Relaxed structures: P-3m1 TiSe2(0001) on Fm-3m PbSe(100)

5 cells of TiSe2(0001) on 3 of PbSe(100), with [1-100] along [001]; the film is strained by +4.0% and +0.1% in the plane and −0.9% along its normal. The learned potential PET-MAD placed the film on the substrate, for up to three pairs of terminations. DFT then relaxed up to 6 Å on each side of the interface, with the rest of the substrate held and the rest of the film rigid, and the same atoms of each slab alone.

The interface (24 Pb, 44 Se and 10 Ti atoms), relaxed in r2SCAN+rVV10:
78
Lattice="4.3452 4.3452 0 -8.6904 4.3452 0 0 0 48" pbc="T T F"
Pb -2.178 2.171 7.278
Pb 2.167 2.171 7.278
Se -4.348 4.338 7.257
Se -0.003 4.338 7.257
Pb -2.178 6.516 7.278
Se -4.348 8.683 7.257
Se -2.177 2.169 10.162
Se 2.168 2.169 10.162
Pb -4.349 4.345 10.155
Pb -0.004 4.345 10.155
Pb 4.342 4.345 10.155
Se -2.177 6.514 10.162
Se 0 0 13.364
Pb -2.173 2.173 13.364
Pb 2.173 2.173 13.364
Se -4.345 4.345 13.364
Se 0 4.345 13.364
Pb -2.173 6.518 13.364
Pb 0 0 16.436
Se -2.173 2.173 16.436
Se 2.173 2.173 16.436
Pb -4.345 4.345 16.436
Pb 0 4.345 16.436
Se -2.173 6.518 16.436
Se 0 0 19.509
Pb -2.173 2.173 19.509
Pb 2.173 2.173 19.509
Se -4.345 4.345 19.509
Se 0 4.345 19.509
Pb -2.173 6.518 19.509
Pb 0 0 22.581
Se -2.173 2.173 22.581
Se 2.173 2.173 22.581
Pb -4.345 4.345 22.581
Pb 0 4.345 22.581
Se -2.173 6.518 22.581
Se -0.01 4.33 25.739
Se 4.337 4.338 25.729
Pb -2.18 6.506 25.748
Pb -2.179 2.162 25.752
Se -4.363 4.325 25.765
Pb -6.523 6.509 25.752
Se -2.189 2.142 28.624
Se 2.151 2.161 28.629
Se -2.206 6.487 28.613
Pb 0.016 4.342 28.711
Pb -4.314 4.364 28.73
Pb -4.338 8.686 28.7
Se 0.587 1.24 31.835
Se -5.482 2.99 31.849
Se -2.023 3.869 31.833
Se 1.455 4.72 31.831
Se -4.612 6.452 31.829
Ti -3.478 2.396 33.343
Ti -0.015 3.262 33.336
Ti 3.472 4.116 33.338
Ti -6.08 4.996 33.338
Ti -2.607 5.871 33.357
Se -1.464 1.8 34.814
Se 2.009 2.67 34.813
Se -4.066 4.415 34.831
Se -0.587 5.278 34.825
Se -3.203 7.891 34.823
Se 0.538 1.193 37.848
Se -5.545 2.931 37.848
Se -2.069 3.8 37.848
Se 1.407 4.669 37.848
Se -4.677 6.408 37.848
Ti -3.533 2.331 39.342
Ti -0.057 3.2 39.342
Ti 3.419 4.069 39.342
Ti -6.14 4.938 39.342
Ti -2.664 5.807 39.342
Se -1.514 1.75 40.831
Se 1.962 2.619 40.831
Se -4.121 4.357 40.831
Se -0.645 5.226 40.831
Se -3.252 7.833 40.831

The strained slab of P-3m1 TiSe2(0001) alone (20 Se and 10 Ti atoms), relaxed in r2SCAN+rVV10:
30
Lattice="4.3452 4.3452 0 -8.6904 4.3452 0 0 0 22.4" pbc="T T F"
Se 0.59 1.235 6.627
Se -5.494 2.973 6.626
Se -2.017 3.842 6.627
Se 1.459 4.711 6.627
Se -4.625 6.449 6.627
Ti -3.47 2.369 8.117
Ti 0.009 3.238 8.122
Ti 3.484 4.109 8.121
Ti -6.077 4.976 8.119
Ti -2.601 5.844 8.119
Se -1.462 1.798 9.61
Se 2.014 2.667 9.61
Se -4.069 4.405 9.61
Se -0.592 5.275 9.61
Se -3.199 7.881 9.61
Se 0.549 1.198 12.67
Se -5.534 2.936 12.67
Se -2.058 3.805 12.67
Se 1.418 4.674 12.67
Se -4.665 6.412 12.67
Ti -3.521 2.336 14.164
Ti -0.045 3.205 14.164
Ti 3.431 4.074 14.164
Ti -6.129 4.943 14.164
Ti -2.652 5.812 14.164
Se -1.502 1.755 15.654
Se 1.974 2.624 15.654
Se -4.109 4.362 15.654
Se -0.633 5.231 15.654
Se -3.24 7.838 15.654
